Relaxed surfaces of ThNi2H6 (P6/mmm)

Miller indices refer to the conventional cell with roughly a = 4.4 Å, c = 4.3 Å. A slab's termination, or an adsorbate's site, needn't be the most stable one. Unless it was free, the lattice is the bulk crystal's, which may come from another functional.

A (10-11) slab (24 H, 8 Ni and 4 Th atoms), relaxed in r2SCAN:
36
Lattice="4.3948 0 0 2.1974 5.7357 0 0 0 25.6291" pbc="T T F"
H 2.197 2.31 7.604
H 3.333 5.453 7.769
H 5.457 5.453 7.769
Ni 2.197 0.789 8.34
Th 4.395 3.228 8.617
Ni 2.197 5.578 8.994
H 2.197 4.004 9.212
H 1.016 1.198 9.281
H 3.379 1.198 9.281
H 1.11 2.791 10.692
H 3.285 2.791 10.692
H 2.197 5.605 10.66
Ni 2.197 3.994 10.96
Th 2.197 0.672 11.347
Ni 4.395 3.111 11.844
H 4.395 1.509 12.134
H 3.302 4.326 12.099
H 5.488 4.326 12.099
H 1.093 0.254 13.53
H 3.302 0.254 13.53
H 4.395 3.07 13.495
Ni 4.395 1.468 13.785
Th 2.197 3.907 14.282
Ni 2.197 0.586 14.669
H 1.11 1.789 14.937
H 3.285 1.789 14.937
H 4.395 4.71 14.969
H 3.379 3.381 16.348
H 5.41 3.381 16.348
H 2.197 0.576 16.418
Ni 4.395 4.737 16.635
Th 4.395 1.351 17.012
Ni 2.197 3.791 17.29
H 3.259 4.862 17.86
H 5.53 4.862 17.86
H 2.197 2.269 18.025

A (11-22) slab (42 H, 14 Ni and 7 Th atoms), relaxed in r2SCAN:
63
Lattice="6.1422 0 0 0 7.612 0 0 0 26.3189" pbc="T T F"
H 5.654 0 7.788
H 1.404 1.956 8.303
H 1.404 5.656 8.303
H 4.722 1.93 8.503
H 4.722 5.682 8.503
Th 3.118 0 8.791
Ni 0.005 1.214 8.804
Ni 0.005 6.398 8.804
H 3.779 3.806 9.257
H 0.875 0 9.435
Th 1.373 3.806 9.982
H 2.948 1.928 10.088
Ni 4.422 2.542 10.061
Ni 4.422 5.07 10.061
H 2.948 5.684 10.088
H 6.03 1.985 10.155
H 6.03 5.627 10.155
H 5.176 3.806 10.771
H 2.216 0 10.947
Th 5.996 0 11.611
H 1.44 1.926 11.647
H 4.448 1.926 11.604
H 1.44 5.686 11.647
H 4.448 5.686 11.604
Ni 2.946 1.264 11.663
Ni 2.946 6.348 11.663
H 3.683 0 12.399
H 0.653 3.806 12.37
H 2.868 1.917 13.156
H 5.979 1.917 13.162
Ni 1.352 2.543 13.159
Th 4.423 3.806 13.159
Ni 1.352 5.069 13.159
H 2.868 5.695 13.156
H 5.979 5.695 13.162
H 5.163 0 13.92
H 2.051 3.806 13.949
Th 2.85 0 14.708
Ni 5.9 1.264 14.656
H 1.264 1.926 14.672
H 4.398 1.926 14.715
H 1.264 5.686 14.672
H 4.398 5.686 14.715
Ni 5.9 6.348 14.656
H 0.488 0 15.372
H 3.67 3.806 15.548
H 5.898 1.928 16.231
H 2.817 1.985 16.164
H 2.817 5.627 16.164
H 5.898 5.684 16.231
Ni 4.424 2.542 16.258
Th 1.331 3.806 16.337
Ni 4.424 5.07 16.258
H 1.829 0 16.884
H 5.068 3.806 17.062
Th 5.728 0 17.528
Ni 2.699 1.214 17.515
Ni 2.699 6.398 17.515
H 4.124 1.93 17.816
H 4.124 5.682 17.816
H 1.3 1.956 18.016
H 1.3 5.656 18.016
H 3.192 0 18.531

A (11-21) slab (72 H, 24 Ni and 12 Th atoms), relaxed in r2SCAN:
108
Lattice="7.612 0 0 0 9.6418 0 0 0 27.3551" pbc="T T F"
H 1.225 7.412 8.017
H 6.387 7.412 8.017
H 1.925 1.544 8.122
H 5.687 1.544 8.122
H 3.806 8.61 8.109
H 0 3.493 8.167
Th 0 9.527 8.214
Ni 2.573 7.863 8.919
Ni 5.039 7.863 8.919
Ni 1.215 2.734 9.004
Ni 6.397 2.734 9.004
H 3.806 6.778 8.963
H 1.957 4.152 9.176
H 5.655 4.152 9.176
H 1.93 9.23 9.326
H 5.682 9.23 9.326
H 0 1.765 9.443
Th 3.806 1.005 9.705
Th 0 5.692 9.688
H 3.806 4.755 10.176
H 1.876 7.189 10.187
H 5.736 7.189 10.187
H 1.978 2.42 10.333
H 5.634 2.42 10.333
H 0 9.623 10.478
Ni 2.541 3.93 10.755
Ni 5.071 3.93 10.755
Ni 1.243 8.668 10.885
Ni 6.369 8.668 10.885
H 3.806 2.999 11.191
H 1.861 5.319 11.175
H 5.751 5.319 11.175
H 0 7.656 11.214
H 1.909 0.495 11.265
H 5.702 0.495 11.265
Th 3.806 6.785 11.544
Th 0 2.018 11.779
H 3.806 1.032 12.188
H 1.914 3.483 12.216
H 5.698 3.483 12.216
H 0 5.788 12.168
H 1.949 8.252 12.248
H 5.663 8.252 12.248
Ni 2.552 0.118 12.706
Ni 5.06 0.118 12.706
Ni 1.261 4.9 12.717
Ni 6.351 4.9 12.717
H 3.806 8.804 13.12
H 1.913 1.529 13.216
H 5.699 1.529 13.216
H 0 3.999 13.247
H 1.92 6.318 13.172
H 5.692 6.318 13.172
Th 3.806 3.049 13.679
Th 0 7.782 13.676
H 3.806 6.831 14.108
H 1.893 9.302 14.139
H 5.719 9.302 14.139
H 0 2.026 14.235
H 1.886 4.512 14.183
H 5.726 4.512 14.183
Ni 1.254 1.071 14.649
Ni 6.358 1.071 14.649
Ni 2.545 5.931 14.638
Ni 5.067 5.931 14.638
H 1.857 2.578 15.107
H 5.755 2.578 15.107
H 1.892 7.348 15.139
H 5.72 7.348 15.139
H 0 0.156 15.167
H 3.806 5.042 15.187
Th 3.806 8.813 15.576
Th 0 4.045 15.811
H 1.897 0.694 16.09
H 5.715 0.694 16.09
H 3.806 3.174 16.141
H 1.945 5.511 16.18
H 5.667 5.511 16.18
H 0 7.832 16.164
Ni 2.563 2.162 16.47
Ni 5.049 2.162 16.47
Ni 1.265 6.901 16.6
Ni 6.347 6.901 16.6
H 3.806 1.207 16.877
H 1.828 8.411 17.022
H 5.784 8.411 17.022
H 1.93 3.642 17.168
H 5.682 3.642 17.168
H 0 6.075 17.179
Th 0 0.183 17.65
Th 3.806 5.138 17.667
H 3.806 9.066 17.912
H 1.876 1.6 18.029
H 5.736 1.6 18.029
H 1.849 6.678 18.179
H 5.763 6.678 18.179
Ni 1.233 2.967 18.436
Ni 6.379 2.967 18.436
H 0 4.052 18.392
Ni 2.591 8.096 18.351
Ni 5.021 8.096 18.351
Th 3.806 1.304 19.141
H 0 2.22 19.246
H 3.806 7.338 19.188
H 1.881 9.286 19.233
H 5.731 9.286 19.233
H 2.581 3.419 19.338
H 5.031 3.419 19.338

A (11-20) slab (30 H, 10 Ni and 5 Th atoms), relaxed in r2SCAN:
45
Lattice="4.291 0 0 0 7.612 0 0 0 26.607" pbc="T T F"
H 2.14 2.602 8.07
H 2.14 5.01 8.07
H 1.146 0 8.63
H 3.144 0 8.629
Th 0.003 3.806 8.975
Ni 2.145 1.23 9.05
Ni 2.145 6.382 9.05
H 1.05 1.936 9.964
H 3.239 1.937 9.962
H 1.05 5.676 9.964
H 3.239 5.675 9.962
Th 4.289 0 10.939
H 1.082 3.806 11.096
H 3.208 3.806 11.094
Ni 2.144 2.561 11.175
Ni 2.144 5.051 11.175
H 1.093 1.874 12.206
H 3.197 1.875 12.205
H 1.093 5.738 12.206
H 3.197 5.737 12.205
H 1.106 0 13.305
H 3.185 0 13.302
Ni 2.145 1.251 13.303
Th 0 3.806 13.303
Ni 2.145 6.361 13.303
H 1.094 1.875 14.402
H 3.198 1.874 14.401
H 1.094 5.737 14.402
H 3.198 5.738 14.401
Ni 2.146 2.561 15.432
Ni 2.146 5.051 15.432
H 1.083 3.806 15.513
H 3.209 3.806 15.511
Th 0.002 0 15.668
H 1.052 1.937 16.644
H 3.241 1.936 16.643
H 1.052 5.675 16.644
H 3.241 5.676 16.643
Ni 2.146 1.23 17.557
Th 4.288 3.806 17.632
Ni 2.146 6.382 17.557
H 1.147 0 17.978
H 3.145 0 17.977
H 2.151 2.602 18.537
H 2.151 5.01 18.537
